Relaxed surfaces of Cu3Pt4 (R-3m)

Miller indices refer to the conventional cell with roughly a = 2.7 Å, c = 45.5 Å. A slab's termination, or an adsorbate's site, needn't be the most stable one. Unless it was free, the lattice is the bulk crystal's, which may come from another functional.

A (0001) slab (Cu3Pt4), relaxed in r2SCAN:
7
Lattice="2.7206 0 0 -1.3603 2.3561 0 0 0 26.9312" pbc="T T F"
Pt 0 0 7.11
Cu 0 1.571 9.215
Pt 1.36 0.785 11.342
Cu 0 0 13.466
Pt 0 1.571 15.589
Cu 1.36 0.785 17.716
Pt 0 0 19.821
